Relaxed structures from a DFT study of Cu on Si's site at the C core of the basal 90° Shockley partial in SiC (P63mc)

They can include metastable forms and reference structures, such as a clean host or a free molecule. Learned potentials proposed many of the starting structures, and made any amorphous part.

The defect in the dipole's cell (C448CuSi447, charge -2, net moment 1 μB), relaxed in r2SCAN:
896
Lattice="19.5527 -20.1928 -1.5565 17.7566 20.1928 1.5522 0 0 12.3107" pbc="T T T"
C 8.89 -5.508 -0.068
C 17.573 -17.966 -0.012
Si 19.369 -17.345 -0.007
C 19.454 -15.45 -0.007
Si 15.941 -14.796 -0.008
Si 21.25 -14.83 -0.005
C 15.97 -12.906 -0.009
C 21.284 -12.922 -0.007
Si 14.208 -12.275 -0.01
Si 19.517 -12.291 -0.008
Si 24.86 -12.314 -0.013
C 14.205 -10.403 -0.012
C 19.521 -10.397 -0.009
C 24.865 -10.394 -0.008
Si 12.43 -9.79 -0.014
Si 17.745 -9.767 -0.009
Si 23.087 -9.758 -0.007
Si 28.434 -9.764 -0.009
C 12.412 -7.918 -0.021
C 17.721 -7.874 -0.01
C 23.076 -7.843 -0.006
C 28.443 -7.828 -0.005
Si 8.883 -7.353 -0.037
Si 14.171 -7.283 -0.013
Si 19.491 -7.242 -0.008
Si 24.859 -7.2 -0.005
Si 30.235 -7.207 -0.014
C 14.131 -5.408 -0.011
C 19.437 -5.352 -0.007
C 24.829 -5.285 -0.001
C 30.261 -5.287 -0.018
Si 10.645 -4.887 -0.023
Si 5.41 -4.81 -0.023
Si 15.874 -4.748 -0.008
Si 21.202 -4.707 -0.008
Si 32.082 -4.69 -0.009
Si 26.619 -4.619 0.034
C 10.659 -3.063 -0.016
C 5.489 -2.93 -0.023
C 15.778 -2.86 -0.002
C 21.087 -2.811 -0.011
C 32.162 -2.783 -0.015
Si 13.99 -2.253 -0.001
Si 3.791 -2.236 0.011
Si 19.266 -2.198 -0.006
Si 24.642 -2.117 0.014
Si 30.375 -2.108 -0.027
C 13.796 -0.371 0.021
C 19.06 -0.314 -0.004
C 36.006 -0.305 -0.005
C 26.564 -2.683 0.093
C 4.052 -0.349 0.073
Si 5.941 0.249 0.132
Si 11.999 0.234 0.061
Si 27.17 0.537 0.373
Si 9.419 0.203 1.165
C 9.075 2.015 1.299
C 8.072 -3.032 1.351
Si 25.079 0.534 1.405
C 20.22 -17.983 1.536
C 22.119 -15.468 1.535
C 16.805 -15.433 1.53
Si 23.933 -14.86 1.532
Si 18.588 -14.811 1.531
C 13.326 -12.883 1.529
C 18.623 -12.913 1.53
C 23.956 -12.937 1.53
Si 16.859 -12.283 1.529
Si 22.186 -12.3 1.531
C 11.55 -10.412 1.526
C 16.86 -10.399 1.528
C 22.191 -10.394 1.531
C 27.542 -10.405 1.529
Si 9.773 -9.807 1.523
Si 15.086 -9.777 1.527
Si 20.411 -9.764 1.531
Si 25.764 -9.757 1.531
C 9.765 -7.945 1.509
C 15.063 -7.895 1.525
C 20.391 -7.862 1.531
C 25.763 -7.829 1.533
Si 11.529 -7.324 1.524
Si 16.825 -7.257 1.529
Si 22.168 -7.226 1.532
Si 27.55 -7.189 1.538
C 6.257 -5.46 1.513
C 11.51 -5.467 1.526
C 16.773 -5.373 1.531
C 22.119 -5.33 1.533
C 27.557 -5.265 1.55
Si 8.03 -4.873 1.452
Si 13.242 -4.786 1.526
Si 18.527 -4.727 1.532
Si 23.893 -4.677 1.536
Si 29.385 -4.656 1.535
C 2.883 -2.88 1.538
C 13.173 -2.901 1.537
C 18.415 -2.834 1.534
C 23.776 -2.781 1.537
C 29.454 -2.758 1.535
Si 6.374 -2.35 1.523
Si 11.399 -2.308 1.519
Si 16.61 -2.216 1.54
Si 21.939 -2.176 1.534
Si 33.117 -2.174 1.529
C 21.695 -0.293 1.531
C 33.357 -0.281 1.502
Si 19.894 0.327 1.54
Si 35.161 0.335 1.526
Si 29.926 0.394 1.526
C 3.325 2.191 1.544
C 14.394 2.177 1.549
C 19.729 2.22 1.542
Si 10.74 2.734 1.502
Si 16.155 2.82 1.546
Si 21.47 2.864 1.54
Si 31.857 2.893 1.546
C 5.253 4.691 1.55
C 10.69 4.654 1.539
C 16.073 4.712 1.543
C 21.399 4.748 1.546
C 31.92 4.779 1.545
Si 12.459 5.306 1.543
Si 17.838 5.354 1.544
Si 28.427 5.458 1.549
C 7.074 7.243 1.527
C 12.449 7.226 1.543
C 17.802 7.25 1.544
C 23.12 7.281 1.548
C 28.427 7.321 1.543
Si 10.657 7.855 1.547
Si 16.013 7.868 1.545
Si 21.343 7.887 1.545
Si 26.652 7.915 1.548
C 10.662 9.781 1.543
C 16.009 9.764 1.546
C 21.33 9.763 1.543
C 26.645 9.774 1.538
Si 14.229 10.4 1.546
Si 19.558 10.395 1.544
Si 24.868 10.383 1.54
C 24.866 12.248 1.534
C 14.252 12.309 1.549
C 19.573 12.285 1.545
Si 16.04 12.928 1.548
Si 21.348 12.899 1.542
C 21.39 14.777 1.541
Si 17.893 15.449 1.55
Si 27.661 -2.094 1.61
C 11.169 -0.434 1.577
C 1.335 -0.321 1.55
C 16.398 -0.333 1.556
Si 3.149 0.303 1.572
Si 14.571 0.285 1.579
C 30.082 2.288 1.56
C 24.912 2.386 1.553
Si 5.191 2.774 1.581
Si 26.663 2.991 1.604
C 26.666 4.846 1.575
Si 7.078 5.29 1.556
Si 23.148 5.403 1.552
C 16.096 14.823 1.55
C 18.002 17.343 1.555
Si 16.256 17.994 1.553
C 28.155 -0.239 1.74
C 6.741 -0.524 1.757
C 8.282 -0.531 2.447
Si 8.806 -2.342 2.893
Cu 7.917 2.741 2.913
Si 8.883 -7.337 3.043
C 8.879 -5.482 3.015
Si 10.616 -4.826 3.045
C 10.576 -2.938 3.048
Si 24.683 -2.121 3.046
C 24.411 -0.237 3.002
C 30.818 -0.249 3.017
Si 22.555 0.359 3.05
C 17.568 -17.965 3.069
Si 19.364 -17.344 3.073
C 19.45 -15.449 3.071
Si 15.951 -14.783 3.069
Si 21.247 -14.828 3.071
C 15.977 -12.898 3.069
C 21.282 -12.921 3.07
Si 14.21 -12.277 3.069
Si 19.515 -12.291 3.07
Si 24.859 -12.308 3.069
C 14.207 -10.405 3.067
C 19.52 -10.396 3.07
C 24.863 -10.39 3.07
Si 12.433 -9.794 3.064
Si 17.744 -9.768 3.068
Si 23.086 -9.756 3.07
Si 28.433 -9.761 3.069
C 12.419 -7.928 3.058
C 17.72 -7.875 3.068
C 23.075 -7.842 3.071
C 28.443 -7.826 3.078
Si 14.173 -7.283 3.062
Si 19.49 -7.243 3.07
Si 24.86 -7.201 3.071
Si 30.235 -7.206 3.079
C 14.134 -5.408 3.063
C 19.435 -5.353 3.071
C 24.832 -5.288 3.072
C 30.263 -5.287 3.087
Si 5.41 -4.814 3.062
Si 15.873 -4.746 3.069
Si 21.2 -4.709 3.071
Si 32.088 -4.697 3.077
Si 26.622 -4.621 3.078
C 5.492 -2.943 3.069
C 15.773 -2.855 3.076
C 21.081 -2.816 3.071
C 32.182 -2.802 3.081
C 26.572 -2.687 3.081
Si 3.778 -2.252 3.08
Si 13.978 -2.245 3.081
Si 19.263 -2.2 3.074
Si 30.413 -2.112 3.072
C 3.947 -0.377 3.112
C 13.705 -0.368 3.134
C 19.049 -0.316 3.072
C 35.995 -0.304 3.077
Si 0.502 0.32 3.095
Si 5.737 0.258 3.143
Si 17.247 0.311 3.084
Si 32.563 0.36 3.054
C 5.917 2.074 3.094
C 11.674 2.12 3.083
C 17.077 2.204 3.082
C 22.356 2.246 3.082
C 32.707 2.255 3.079
C 27.526 2.376 3.15
Si 2.486 2.823 3.098
Si 13.447 2.779 3.087
Si 18.826 2.842 3.079
Si 24.071 2.929 3.102
Si 34.484 2.869 3.079
Si 29.277 2.998 3.095
C 13.382 4.681 3.083
C 18.745 4.73 3.082
C 7.971 4.791 3.077
C 24.032 4.8 3.102
C 29.3 4.85 3.084
Si 9.739 5.279 3.077
Si 15.154 5.332 3.083
Si 20.501 5.373 3.083
Si 25.784 5.444 3.108
Si 31.071 5.436 3.084
C 9.781 7.233 3.082
C 15.126 7.239 3.084
C 20.466 7.261 3.083
C 25.771 7.31 3.091
Si 7.981 7.846 3.081
Si 13.332 7.857 3.084
Si 18.684 7.877 3.083
Si 23.995 7.903 3.086
Si 29.312 7.919 3.083
C 13.334 9.768 3.086
C 18.674 9.764 3.083
C 23.984 9.768 3.08
Si 11.552 10.419 3.085
Si 16.898 10.398 3.084
Si 22.212 10.39 3.081
C 11.57 12.347 3.088
C 16.919 12.296 3.086
C 22.218 12.268 3.08
Si 18.7 12.917 3.085
Si 23.991 12.87 3.072
Si 13.367 12.95 3.087
C 18.752 14.804 3.087
C 13.412 14.852 3.087
Si 20.539 15.426 3.083
Si 15.223 15.466 3.089
C 15.326 17.364 3.09
Si 18.911 17.979 3.095
Si 11.814 0.227 3.175
Si 27.876 0.564 3.445
Si 8.332 0.284 4.237
C 8.057 -3.008 4.484
Si 29.97 0.54 4.474
C 20.213 -17.979 4.617
Si 22.025 -17.363 4.618
C 22.115 -15.464 4.612
C 16.803 -15.435 4.609
Si 23.926 -14.856 4.598
Si 18.586 -14.812 4.611
C 13.323 -12.89 4.608
C 18.623 -12.914 4.609
C 23.951 -12.937 4.607
Si 16.859 -12.282 4.609
Si 22.182 -12.299 4.608
C 11.55 -10.412 4.603
C 16.86 -10.398 4.608
C 22.191 -10.393 4.609
C 27.542 -10.399 4.61
Si 9.774 -9.807 4.598
Si 15.085 -9.775 4.606
Si 20.412 -9.763 4.608
Si 25.762 -9.754 4.608
C 9.766 -7.947 4.582
C 15.063 -7.892 4.604
C 20.393 -7.86 4.609
C 25.761 -7.826 4.612
Si 11.528 -7.319 4.588
Si 16.824 -7.256 4.606
Si 22.171 -7.224 4.61
Si 27.546 -7.18 4.617
C 6.258 -5.464 4.594
C 11.507 -5.458 4.579
C 16.772 -5.372 4.608
C 22.126 -5.325 4.61
C 27.535 -5.242 4.629
Si 8.021 -4.861 4.55
Si 13.246 -4.794 4.6
Si 18.526 -4.727 4.61
Si 23.904 -4.67 4.609
Si 29.339 -4.605 4.612
C 2.886 -2.874 4.623
C 13.181 -2.917 4.609
C 18.413 -2.834 4.613
C 23.81 -2.766 4.6
C 29.336 -2.629 4.607
Si 11.411 -2.355 4.618
Si 6.381 -2.281 4.598
Si 16.61 -2.216 4.615
Si 21.95 -2.174 4.604
Si 33.128 -2.175 4.611
C 1.349 -0.321 4.645
C 16.409 -0.332 4.622
C 21.695 -0.293 4.58
C 33.357 -0.283 4.609
Si 14.593 0.288 4.636
Si 19.893 0.327 4.601
Si 35.158 0.336 4.62
Si 25.119 0.386 4.601
C 8.86 2.076 4.568
C 14.405 2.18 4.622
C 19.724 2.219 4.617
C 24.959 2.284 4.633
C 30.14 2.39 4.623
Si 10.668 2.689 4.59
Si 5.19 2.766 4.611
Si 16.161 2.823 4.62
Si 21.463 2.864 4.618
Si 31.891 2.936 4.62
C 10.666 4.63 4.617
C 5.255 4.688 4.626
C 16.076 4.714 4.621
C 21.396 4.75 4.622
C 31.94 4.808 4.621
Si 7.075 5.304 4.586
Si 12.447 5.294 4.619
Si 17.84 5.355 4.621
Si 23.141 5.416 4.628
Si 28.427 5.447 4.633
C 12.443 7.219 4.623
C 7.071 7.252 4.632
C 17.803 7.251 4.622
C 23.116 7.289 4.625
C 28.427 7.314 4.624
Si 10.655 7.859 4.616
Si 16.014 7.868 4.622
Si 21.34 7.89 4.623
Si 26.652 7.914 4.627
C 10.662 9.783 4.627
C 16.009 9.765 4.623
C 21.329 9.765 4.621
C 26.644 9.773 4.616
Si 14.229 10.403 4.624
Si 19.557 10.396 4.622
Si 24.869 10.385 4.617
C 14.252 12.312 4.626
C 19.572 12.284 4.623
C 24.868 12.253 4.611
Si 16.04 12.929 4.625
Si 21.347 12.899 4.62
C 16.095 14.823 4.627
C 21.388 14.776 4.621
Si 17.892 15.45 4.627
C 18.001 17.346 4.633
Si 16.253 17.994 4.631
Si 27.381 -2.065 4.676
C 6.597 -0.397 4.675
Si 3.174 0.3 4.665
C 3.329 2.188 4.656
Si 26.669 2.972 4.677
C 26.664 4.832 4.65
C 11.023 -0.53 4.825
C 26.894 -0.233 4.801
C 9.472 -0.539 5.482
Si 8.969 -2.369 5.954
C 17.571 -17.965 6.147
Si 15.94 -14.796 6.147
Si 21.247 -14.826 6.15
C 15.97 -12.905 6.146
C 21.282 -12.921 6.149
Si 14.207 -12.275 6.145
Si 19.515 -12.29 6.148
Si 24.855 -12.315 6.143
C 14.205 -10.402 6.143
C 19.521 -10.396 6.147
C 24.866 -10.397 6.147
Si 12.43 -9.789 6.141
Si 17.744 -9.766 6.146
Si 23.087 -9.759 6.147
Si 28.434 -9.761 6.147
C 12.412 -7.917 6.135
C 17.721 -7.873 6.145
C 23.076 -7.844 6.149
Si 8.883 -7.35 6.118
Si 14.171 -7.281 6.142
Si 19.491 -7.242 6.147
Si 30.236 -7.206 6.143
C 8.889 -5.505 6.088
C 14.13 -5.406 6.144
C 19.437 -5.351 6.148
C 30.261 -5.286 6.138
Si 10.641 -4.88 6.131
Si 5.411 -4.807 6.13
Si 15.873 -4.747 6.147
Si 21.202 -4.707 6.148
Si 32.082 -4.69 6.146
C 10.649 -3.051 6.139
C 5.491 -2.925 6.129
C 21.087 -2.811 6.145
C 32.162 -2.783 6.141
Si 19.266 -2.198 6.149
Si 30.375 -2.108 6.129
C 24.234 -0.262 6.105
C 30.64 -0.216 6.081
Si 22.49 0.35 6.13
Si 32.496 0.371 6.127
C 11.704 2.127 6.143
Si 7.961 2.733 6.068
C 7.959 4.659 6.14
Si 9.758 5.282 6.144
Si 19.365 -17.343 6.153
C 19.452 -15.449 6.151
C 28.444 -7.827 6.152
Si 24.86 -7.2 6.151
C 24.829 -5.285 6.155
Si 26.619 -4.619 6.189
C 15.774 -2.857 6.154
C 26.564 -2.683 6.249
Si 13.985 -2.25 6.154
Si 3.792 -2.234 6.162
Si 24.642 -2.117 6.169
C 13.786 -0.366 6.178
C 4.051 -0.347 6.225
C 19.059 -0.313 6.152
C 36.005 -0.305 6.153
Si 11.985 0.238 6.216
Si 0.496 0.323 6.17
Si 17.241 0.311 6.164
C 6.095 2.144 6.183
C 17.073 2.203 6.162
C 22.348 2.245 6.152
C 32.695 2.256 6.158
C 27.514 2.353 6.229
Si 13.466 2.794 6.154
Si 18.826 2.84 6.159
Si 24.066 2.933 6.155
Si 29.268 2.946 6.177
Si 34.48 2.866 6.161
C 13.389 4.69 6.158
C 18.745 4.728 6.16
C 24.03 4.802 6.16
C 29.293 4.819 6.17
Si 15.159 5.337 6.158
Si 20.502 5.372 6.161
Si 25.783 5.442 6.182
Si 31.064 5.425 6.161
C 9.76 7.219 6.156
C 15.128 7.24 6.161
C 20.466 7.261 6.162
C 25.771 7.308 6.168
Si 7.975 7.868 6.155
Si 13.334 7.857 6.159
Si 18.684 7.877 6.161
Si 23.995 7.903 6.163
Si 29.312 7.92 6.16
C 13.336 9.767 6.162
C 18.674 9.764 6.161
C 23.985 9.768 6.157
Si 11.555 10.415 6.164
Si 16.898 10.398 6.162
Si 22.212 10.39 6.159
C 11.576 12.336 6.168
C 16.919 12.296 6.164
C 22.218 12.268 6.158
Si 13.37 12.948 6.167
Si 18.7 12.918 6.162
Si 23.992 12.868 6.151
C 13.418 14.848 6.17
C 18.752 14.805 6.165
Si 20.539 15.429 6.164
Si 15.226 15.465 6.168
C 15.333 17.363 6.171
Si 18.913 17.979 6.176
Si 5.94 0.254 6.262
Si 27.17 0.537 6.528
Si 9.397 0.215 7.339
C 8.072 -3.027 7.508
Si 8.03 -4.871 7.607
Si 25.079 0.534 7.56
C 8.967 2.103 7.573
C 20.227 -17.98 7.692
C 22.12 -15.467 7.691
C 16.804 -15.432 7.685
Si 23.928 -14.858 7.687
Si 18.586 -14.809 7.687
C 13.326 -12.883 7.685
C 18.622 -12.912 7.686
C 23.954 -12.94 7.685
Si 16.858 -12.282 7.685
Si 22.183 -12.3 7.687
C 11.55 -10.412 7.681
C 16.86 -10.398 7.684
C 22.192 -10.395 7.687
C 27.542 -10.407 7.685
Si 9.773 -9.807 7.678
Si 15.085 -9.776 7.682
Si 20.411 -9.764 7.686
Si 25.763 -9.759 7.686
C 9.765 -7.945 7.664
C 15.063 -7.894 7.68
C 20.392 -7.863 7.686
C 25.763 -7.831 7.689
Si 11.529 -7.322 7.678
Si 16.825 -7.257 7.684
Si 22.169 -7.228 7.687
Si 27.55 -7.189 7.694
C 6.257 -5.457 7.668
C 11.508 -5.464 7.68
C 16.773 -5.372 7.686
C 22.119 -5.331 7.688
C 27.557 -5.266 7.705
Si 13.24 -4.784 7.681
Si 18.527 -4.726 7.687
Si 23.893 -4.677 7.691
Si 29.385 -4.656 7.691
C 2.889 -2.872 7.695
C 13.166 -2.896 7.692
C 18.414 -2.834 7.689
C 23.776 -2.781 7.693
C 29.454 -2.758 7.691
Si 6.373 -2.352 7.675
Si 11.391 -2.304 7.674
Si 16.609 -2.216 7.694
Si 21.939 -2.176 7.689
Si 33.117 -2.174 7.685
C 11.153 -0.42 7.738
C 1.342 -0.318 7.708
C 16.396 -0.332 7.711
C 21.695 -0.293 7.686
C 33.357 -0.281 7.659
Si 3.157 0.304 7.722
Si 14.569 0.286 7.733
Si 19.895 0.328 7.695
Si 35.16 0.336 7.683
Si 29.925 0.394 7.682
C 3.348 2.194 7.711
C 14.392 2.178 7.705
C 19.73 2.22 7.696
C 30.081 2.288 7.715
C 24.912 2.386 7.708
Si 5.189 2.794 7.697
Si 10.752 2.756 7.667
Si 16.156 2.82 7.701
Si 21.471 2.864 7.695
Si 31.857 2.893 7.701
C 5.249 4.699 7.699
C 10.691 4.662 7.691
C 16.073 4.712 7.699
C 21.399 4.749 7.701
C 26.666 4.846 7.73
C 31.92 4.779 7.7
Si 7.063 5.305 7.672
Si 12.468 5.312 7.697
Si 17.839 5.354 7.699
Si 23.148 5.403 7.707
Si 28.427 5.458 7.705
C 7.078 7.234 7.694
C 12.446 7.227 7.699
C 17.802 7.25 7.7
C 23.121 7.281 7.703
C 28.427 7.321 7.699
Si 10.652 7.851 7.697
Si 16.013 7.868 7.7
Si 21.343 7.887 7.7
Si 26.652 7.916 7.704
C 10.66 9.775 7.703
C 16.009 9.764 7.702
C 21.33 9.764 7.698
C 26.644 9.775 7.693
Si 14.229 10.4 7.702
Si 19.559 10.396 7.7
Si 24.868 10.384 7.695
C 24.867 12.249 7.689
C 14.253 12.309 7.705
C 19.573 12.285 7.7
Si 16.041 12.929 7.704
Si 21.349 12.9 7.697
C 16.096 14.823 7.706
C 21.391 14.778 7.698
Si 17.893 15.449 7.705
C 18.002 17.344 7.712
Si 16.256 17.994 7.709
Si 27.661 -2.093 7.765
Si 26.663 2.99 7.759
C 6.742 -0.522 7.908
C 28.155 -0.239 7.895
C 8.276 -0.527 8.616
Si 8.805 -2.351 9.053
Si 7.947 2.715 9.128
C 17.568 -17.965 9.222
Si 19.363 -17.343 9.226
C 19.451 -15.448 9.226
Si 15.951 -14.783 9.225
Si 21.247 -14.826 9.228
C 15.977 -12.898 9.225
C 21.282 -12.921 9.225
Si 14.21 -12.277 9.225
Si 19.514 -12.291 9.226
Si 24.86 -12.321 9.223
C 14.207 -10.405 9.222
C 19.52 -10.397 9.225
C 24.869 -10.4 9.225
Si 12.433 -9.794 9.219
Si 17.744 -9.768 9.224
Si 23.088 -9.761 9.226
Si 28.434 -9.762 9.226
C 12.418 -7.928 9.212
C 17.72 -7.875 9.223
C 23.077 -7.846 9.226
C 28.444 -7.828 9.233
Si 8.883 -7.339 9.198
Si 14.173 -7.283 9.217
Si 19.49 -7.243 9.225
Si 24.861 -7.202 9.227
Si 30.236 -7.206 9.234
C 8.879 -5.483 9.17
C 14.134 -5.408 9.216
C 19.435 -5.353 9.226
C 24.832 -5.289 9.227
C 30.263 -5.287 9.242
Si 5.411 -4.815 9.218
Si 10.616 -4.828 9.2
Si 15.873 -4.746 9.224
Si 21.2 -4.709 9.226
Si 32.088 -4.697 9.232
Si 26.622 -4.622 9.234
C 5.496 -2.942 9.224
C 10.575 -2.938 9.205
C 15.772 -2.854 9.23
C 21.081 -2.816 9.226
C 32.181 -2.802 9.236
C 26.572 -2.687 9.236
Si 3.787 -2.245 9.235
Si 13.978 -2.246 9.236
Si 19.264 -2.2 9.229
Si 24.683 -2.121 9.201
Si 30.412 -2.112 9.228
C 19.05 -0.316 9.227
C 35.998 -0.303 9.232
C 24.412 -0.237 9.157
C 30.818 -0.249 9.172
Si 17.249 0.311 9.238
Si 22.555 0.359 9.205
Si 32.562 0.36 9.209
C 6.066 2.131 9.226
C 11.668 2.119 9.24
C 17.081 2.204 9.234
C 22.357 2.246 9.237
C 32.705 2.255 9.234
Si 13.454 2.779 9.244
Si 18.829 2.843 9.233
Si 34.481 2.87 9.235
C 7.955 4.642 9.194
C 13.382 4.68 9.239
C 18.746 4.73 9.237
C 29.3 4.85 9.239
Si 9.76 5.271 9.229
Si 15.157 5.332 9.24
Si 20.502 5.373 9.238
Si 31.071 5.436 9.239
C 9.761 7.208 9.237
C 15.125 7.238 9.239
C 20.466 7.261 9.238
C 25.771 7.31 9.247
Si 7.978 7.856 9.235
Si 13.331 7.857 9.241
Si 18.684 7.877 9.238
Si 23.995 7.904 9.241
Si 29.311 7.919 9.238
C 13.334 9.767 9.242
C 18.674 9.764 9.238
C 23.985 9.768 9.235
Si 11.553 10.416 9.242
Si 16.899 10.398 9.24
Si 22.212 10.391 9.236
C 11.57 12.345 9.244
C 16.92 12.297 9.241
C 22.218 12.268 9.235
Si 13.367 12.95 9.242
Si 18.701 12.918 9.24
Si 23.991 12.871 9.227
C 18.754 14.806 9.242
C 13.412 14.852 9.243
Si 20.541 15.429 9.239
Si 15.223 15.466 9.244
C 15.326 17.365 9.246
C 3.972 -0.351 9.267
C 13.705 -0.367 9.289
Si 5.772 0.243 9.301
Si 11.818 0.22 9.334
Si 0.506 0.321 9.251
C 27.526 2.376 9.305
Si 2.492 2.828 9.253
Si 24.072 2.929 9.257
Si 29.276 2.998 9.25
C 24.032 4.8 9.257
Si 25.784 5.444 9.263
Si 18.913 17.98 9.25
Si 27.875 0.564 9.601
Si 8.348 0.217 10.443
C 8.054 -3.018 10.64
Si 29.969 0.54 10.63
C 8.794 2.076 10.648
C 9.766 -7.948 10.737
Si 11.528 -7.322 10.742
C 6.256 -5.467 10.75
C 11.508 -5.461 10.733
Si 8.019 -4.869 10.706
C 21.696 -0.294 10.735
C 20.217 -17.979 10.76
Si 22.032 -17.364 10.771
C 22.119 -15.466 10.764
C 16.803 -15.435 10.764
Si 23.932 -14.861 10.771
Si 18.587 -14.812 10.766
C 13.323 -12.89 10.764
C 18.623 -12.914 10.765
C 23.954 -12.941 10.76
Si 16.859 -12.282 10.764
Si 22.184 -12.301 10.764
C 11.55 -10.412 10.758
C 16.86 -10.398 10.763
C 22.192 -10.395 10.764
C 27.542 -10.405 10.76
Si 9.774 -9.808 10.753
Si 15.085 -9.775 10.761
Si 20.412 -9.764 10.764
Si 25.764 -9.758 10.765
C 15.063 -7.892 10.758
C 20.393 -7.861 10.764
C 25.762 -7.828 10.767
Si 16.824 -7.257 10.761
Si 22.171 -7.225 10.765
Si 27.546 -7.181 10.773
C 16.773 -5.372 10.763
C 22.126 -5.325 10.765
C 27.534 -5.242 10.784
Si 13.248 -4.798 10.756
Si 18.526 -4.727 10.765
Si 23.904 -4.67 10.764
Si 29.339 -4.605 10.767
C 2.89 -2.868 10.775
C 13.187 -2.922 10.763
C 18.414 -2.835 10.767
C 23.81 -2.766 10.756
C 29.336 -2.629 10.763
Si 11.418 -2.364 10.775
Si 6.379 -2.295 10.762
Si 16.612 -2.217 10.77
Si 21.95 -2.174 10.759
Si 33.128 -2.175 10.766
Si 27.381 -2.065 10.831
C 6.598 -0.405 10.844
C 1.357 -0.319 10.798
C 16.412 -0.333 10.776
C 33.358 -0.282 10.764
Si 3.184 0.299 10.827
Si 14.599 0.288 10.791
Si 19.893 0.327 10.756
Si 35.158 0.337 10.774
Si 25.119 0.386 10.757
C 3.364 2.187 10.794
C 14.417 2.18 10.77
C 19.725 2.219 10.772
C 24.959 2.284 10.789
C 30.139 2.39 10.779
Si 10.683 2.673 10.765
Si 5.212 2.775 10.8
Si 16.169 2.824 10.772
Si 21.464 2.864 10.773
Si 31.89 2.936 10.775
Si 26.669 2.972 10.832
C 10.658 4.615 10.774
C 5.258 4.684 10.782
C 16.078 4.714 10.776
C 21.396 4.75 10.777
C 26.663 4.832 10.806
C 31.94 4.808 10.776
Si 7.074 5.279 10.768
Si 12.45 5.288 10.777
Si 17.842 5.356 10.776
Si 23.142 5.416 10.783
Si 28.427 5.447 10.788
C 7.083 7.218 10.77
C 12.438 7.214 10.777
C 17.803 7.251 10.777
C 23.117 7.289 10.78
C 28.427 7.314 10.779
Si 10.65 7.848 10.779
Si 16.014 7.869 10.777
Si 21.341 7.89 10.778
Si 26.652 7.914 10.782
C 10.66 9.774 10.779
C 16.01 9.765 10.778
C 21.329 9.765 10.776
C 26.644 9.773 10.771
Si 14.23 10.402 10.779
Si 19.558 10.396 10.777
Si 24.869 10.385 10.772
C 14.253 12.312 10.781
C 19.572 12.285 10.778
C 24.868 12.253 10.766
Si 16.041 12.93 10.78
Si 21.348 12.899 10.775
C 16.096 14.824 10.782
C 21.389 14.777 10.776
Si 17.893 15.451 10.782
C 18.003 17.348 10.788
Si 16.254 17.995 10.786
C 11.038 -0.541 10.978
C 26.894 -0.233 10.956
C 9.495 -0.586 11.634
Si 8.978 -2.389 12.109
C 30.64 -0.216 12.236
C 24.234 -0.262 12.26
Si 0.498 0.322 12.324
Si 17.243 0.31 12.319
Si 22.49 0.35 12.285
Si 32.496 0.371 12.282
C 6.098 2.135 12.349
C 11.736 2.121 12.284
C 17.075 2.203 12.317
C 22.348 2.245 12.308
C 32.695 2.256 12.312
Si 7.98 2.692 12.295
Si 13.479 2.792 12.301
Si 18.827 2.84 12.314
Si 24.066 2.933 12.311
Si 29.268 2.946 12.333
Si 34.48 2.866 12.315
C 7.965 4.633 12.304
C 13.391 4.689 12.313
C 18.745 4.728 12.316
C 24.03 4.802 12.315
C 29.293 4.819 12.326
Si 9.757 5.268 12.319
Si 15.16 5.337 12.314
Si 20.502 5.372 12.317
Si 25.783 5.442 12.337
Si 31.064 5.424 12.317
C 9.761 7.211 12.316
C 15.129 7.241 12.315
C 20.466 7.261 12.317
C 25.771 7.308 12.323
Si 7.977 7.858 12.314
Si 13.333 7.854 12.315
Si 18.684 7.877 12.316
Si 23.995 7.903 12.319
Si 29.312 7.92 12.316
C 13.336 9.765 12.316
C 18.674 9.764 12.316
C 23.985 9.768 12.312
Si 11.555 10.414 12.318
Si 16.899 10.398 12.318
Si 22.212 10.389 12.314
C 11.576 12.335 12.32
C 16.92 12.297 12.319
C 22.217 12.266 12.313
Si 13.37 12.948 12.322
Si 18.701 12.918 12.318
Si 23.991 12.866 12.307
C 13.418 14.848 12.325
C 18.754 14.807 12.32
Si 20.541 15.431 12.318
Si 15.226 15.465 12.323
C 15.333 17.363 12.325
Si 18.915 17.981 12.331
C 27.514 2.353 12.384
